Relaxed point defects in Al2ZnCuLiS5 (C2221)

Each is one defect in a periodic cell, named by the atoms that it adds and removes. Nearby atoms may have rearranged, and its site needn't be the most stable one. Unless it was free, the lattice is the bulk crystal's, which may come from another functional.

P in place of one S atom (Al16Cu8Li8PS39Zn8, charge +1), relaxed in r2SCAN:
80
Lattice="0 0 -10.6066 0 10.56 -5.3033 13.6219 2.64 -5.3033" pbc="T T T"
Cu 9.533 10.556 -18.565
S 8.152 9.254 -17.265
S 10.999 11.848 -17.323
Al 1.345 10.587 -16.061
Zn 12.098 5.271 -15.904
Li 9.556 7.912 -15.902
Al 6.855 10.529 -15.917
Zn 12.206 10.516 -15.928
S 2.708 6.532 -14.569
S 8.113 6.58 -14.558
S 5.509 9.222 -14.618
S 0.062 9.344 -14.584
S 8.119 11.861 -14.577
S 10.927 3.962 -14.478
S 13.457 6.697 -14.498
S 10.921 9.279 -14.513
Li 4.169 10.735 -13.394
Al 6.889 2.636 -13.297
Al 12.219 2.651 -13.258
Al 6.809 7.922 -13.263
Cu 9.47 10.558 -13.256
Li 4.165 5.197 -13.211
Cu 9.513 5.312 -13.237
Zn 1.495 7.938 -13.249
Al 12.104 7.985 -13.177
S 5.592 1.287 -11.99
S 8.125 3.991 -11.957
S 8.094 9.265 -11.955
S 2.727 9.354 -11.957
S 10.93 11.838 -12.011
S 0.073 6.481 -11.93
S 5.506 6.621 -11.907
S 10.9 6.617 -11.94
S 2.459 3.432 -11.389
Li 9.547 2.6 -10.667
Cu 4.095 7.981 -10.679
Al 6.86 5.314 -10.613
Zn 12.167 5.279 -10.605
Li 9.541 7.987 -10.563
Al 1.44 10.585 -10.628
Al 6.797 10.559 -10.614
Zn 12.211 10.603 -10.586
Cu 4.528 2.497 -10.467
Al 1.31 5.231 -10.446
P 2.531 1.819 -9.768
S 2.682 6.606 -9.414
S 10.897 3.949 -9.266
S 8.139 6.599 -9.259
S 5.505 9.201 -9.31
S 0.022 9.281 -9.323
S 8.151 11.828 -9.292
S 5.591 4.008 -9.237
S 11.003 9.266 -9.197
Al 12.11 2.571 -8.047
Zn 1.391 2.743 -7.961
Cu 9.518 5.275 -7.977
Zn 1.444 7.893 -7.975
Al 6.828 7.926 -7.954
Li 4.068 10.508 -7.953
Al 6.888 2.662 -7.925
Li 4.069 5.32 -7.939
Al 12.207 7.91 -7.943
S 13.459 3.848 -6.707
S 10.933 6.595 -6.717
S 0.022 1.294 -6.645
S 5.532 1.388 -6.613
S 8.158 4.012 -6.618
S 0.009 6.552 -6.598
S 5.512 6.645 -6.6
S 2.681 3.976 -6.548
S 2.664 9.19 -6.549
Li 9.577 2.633 -5.306
Cu 4.112 2.656 -5.309
Al 1.434 5.278 -5.279
Al 6.813 5.294 -5.303
Cu 4.093 7.883 -5.253
S 2.7 1.325 -4.039
S 5.534 3.911 -3.999
S 0.023 4.002 -3.945
Zn 1.318 2.487 -2.682

P in place of one S atom (Al36Cu18Li18PS89Zn18, charge -1), relaxed in r2SCAN:
180
Lattice="13.6219 7.92 0 13.6219 -7.92 0 0 0 -15.9099" pbc="T T T"
Al 15.041 -2.675 -15.883
Al 15.045 2.632 -15.905
Zn 12.181 5.289 -15.903
Zn 12.208 -5.209 -15.844
S 16.326 -1.292 -14.681
S 16.297 3.964 -14.657
S 8.126 -3.991 -14.565
S 19.117 -3.991 -14.605
P 13.621 -3.926 -14.584
S 5.517 -1.356 -14.599
S 21.726 -1.356 -14.57
S 2.7 1.297 -14.639
S 8.097 1.297 -14.565
S 19.145 1.297 -14.605
S 13.621 1.371 -14.584
S 13.621 6.67 -14.583
S 10.916 -1.291 -14.49
S 24.542 1.298 -14.532
S 10.946 3.965 -14.514
Cu 9.529 -5.287 -13.255
Zn 15.038 -5.205 -13.326
Al 12.199 -2.676 -13.288
Al 6.832 -2.646 -13.261
Li 17.669 -2.644 -13.258
Zn 15.074 -0.04 -13.261
Al 20.444 -0.002 -13.258
Al 25.807 0.018 -13.258
Al 6.805 2.643 -13.261
Al 12.195 2.632 -13.265
Li 17.698 2.635 -13.261
Cu 9.504 5.277 -13.26
Zn 15.065 5.289 -13.266
Li 4.08 -0.015 -13.249
Cu 9.493 0.018 -13.248
S 10.905 -3.945 -11.972
S 24.565 -1.333 -12.007
S 10.945 1.322 -11.995
S 21.734 1.347 -11.951
S 8.104 3.989 -11.951
S 13.626 -6.671 -11.929
S 13.613 -1.373 -11.917
S 2.673 -1.336 -11.852
S 8.107 -1.286 -11.945
S 19.127 -1.295 -11.92
S 5.507 1.347 -11.908
S 16.295 1.311 -11.865
S 13.622 3.895 -11.937
S 19.135 3.987 -11.916
S 16.314 -3.984 -11.831
Zn 12.165 -5.279 -10.641
Cu 17.744 -5.289 -10.583
Li 9.535 -2.625 -10.586
Al 15.051 -2.638 -10.625
Al 20.418 -2.639 -10.611
Al 1.414 0.004 -10.616
Al 6.797 0 -10.605
Zn 12.182 -0.011 -10.613
Cu 17.734 -0.003 -10.61
Li 23.175 0.002 -10.612
Li 9.541 2.644 -10.608
Al 15.048 2.636 -10.613
Al 20.425 2.636 -10.611
Zn 12.174 5.281 -10.612
Cu 17.74 5.273 -10.606
S 16.301 -1.315 -9.351
S 16.298 3.961 -9.354
S 8.106 -3.992 -9.258
S 19.141 -3.989 -9.289
S 13.619 -3.903 -9.287
S 5.506 -1.352 -9.295
S 21.735 -1.349 -9.269
S 2.673 1.313 -9.345
S 8.114 1.289 -9.26
S 19.132 1.288 -9.301
S 13.622 1.387 -9.276
S 13.62 6.655 -9.275
S 10.945 -1.305 -9.194
S 24.572 1.326 -9.208
S 10.945 3.967 -9.21
Cu 9.509 -5.284 -7.957
Zn 15.067 -5.275 -7.963
Al 6.817 -2.642 -7.954
Al 12.199 -2.647 -7.963
Li 17.694 -2.643 -7.958
Li 4.075 -0.002 -7.951
Zn 15.071 -0.004 -7.959
Al 20.444 -0.002 -7.961
Al 25.816 -0.001 -7.957
Al 6.825 2.638 -7.952
Al 12.194 2.64 -7.957
Li 17.698 2.636 -7.962
Cu 9.505 5.279 -7.96
Zn 15.072 5.281 -7.959
Cu 9.502 0.002 -7.944
S 10.946 -3.969 -6.705
S 24.565 -1.332 -6.706
S 10.946 1.316 -6.699
S 13.621 -6.662 -6.631
S 16.297 -3.967 -6.556
S 13.621 -1.383 -6.631
S 2.678 -1.329 -6.555
S 8.108 -1.294 -6.641
S 19.134 -1.294 -6.618
S 5.511 1.348 -6.61
S 16.297 1.318 -6.562
S 21.731 1.348 -6.65
S 13.622 3.9 -6.631
S 8.119 3.988 -6.645
S 19.124 3.988 -6.615
Zn 12.178 -5.275 -5.297
Cu 17.734 -5.283 -5.302
Li 9.55 -2.644 -5.304
Al 15.041 -2.647 -5.298
Al 20.426 -2.641 -5.306
Al 1.424 -0.001 -5.304
Al 6.799 -0.001 -5.299
Zn 12.174 -0.004 -5.301
Cu 17.74 0.003 -5.316
Li 23.168 -0.003 -5.311
Li 9.545 2.635 -5.299
Al 15.046 2.64 -5.303
Al 20.418 2.639 -5.308
Zn 12.174 5.281 -5.302
Cu 17.739 5.281 -5.299
S 16.297 -1.306 -4.067
S 2.671 1.325 -4.053
S 16.297 3.966 -4.052
S 8.103 -3.989 -3.971
S 19.138 -3.992 -4.002
S 13.623 -3.902 -3.97
S 21.738 -1.352 -3.966
S 5.508 -1.349 -3.991
S 8.111 1.288 -3.958
S 19.129 1.289 -4
S 13.62 1.387 -3.98
S 13.623 6.655 -3.981
S 10.942 -1.314 -3.91
S 24.57 1.313 -3.917
S 10.945 3.963 -3.908
Cu 9.499 -5.29 -2.677
Li 17.708 -2.625 -2.675
Al 20.445 -0.001 -2.655
Li 17.702 2.645 -2.654
Cu 9.503 5.272 -2.654
Zn 15.079 -5.28 -2.62
Al 6.824 -2.64 -2.649
Al 12.188 -2.639 -2.635
Li 4.069 0.002 -2.649
Cu 9.509 -0.004 -2.649
Zn 15.061 -0.011 -2.648
Al 25.826 0.003 -2.644
Al 6.817 2.635 -2.648
Al 12.192 2.637 -2.647
Zn 15.072 5.282 -2.647
S 10.929 -3.988 -1.429
S 24.57 -1.339 -1.408
S 10.949 1.309 -1.395
S 21.736 1.347 -1.352
S 13.616 -6.671 -1.333
S 16.337 -3.943 -1.288
S 13.629 -1.373 -1.347
S 2.678 -1.331 -1.252
S 8.115 -1.295 -1.34
S 19.135 -1.286 -1.316
S 5.508 1.348 -1.308
S 16.296 1.324 -1.266
S 13.621 3.895 -1.326
S 8.107 3.987 -1.343
S 19.138 3.988 -1.308
Cu 17.714 -5.285 -0.005
Li 9.574 -2.646 -0.004
Al 20.41 -2.645 0.001
Al 1.433 0.018 -0.001
Al 6.799 -0.002 -0.002
Zn 12.171 -0.041 0.001
Cu 17.749 0.019 -0.012
Li 23.163 -0.016 -0.012
Li 9.545 2.635 0
Al 20.437 2.644 0.001
Cu 17.74 5.278 0
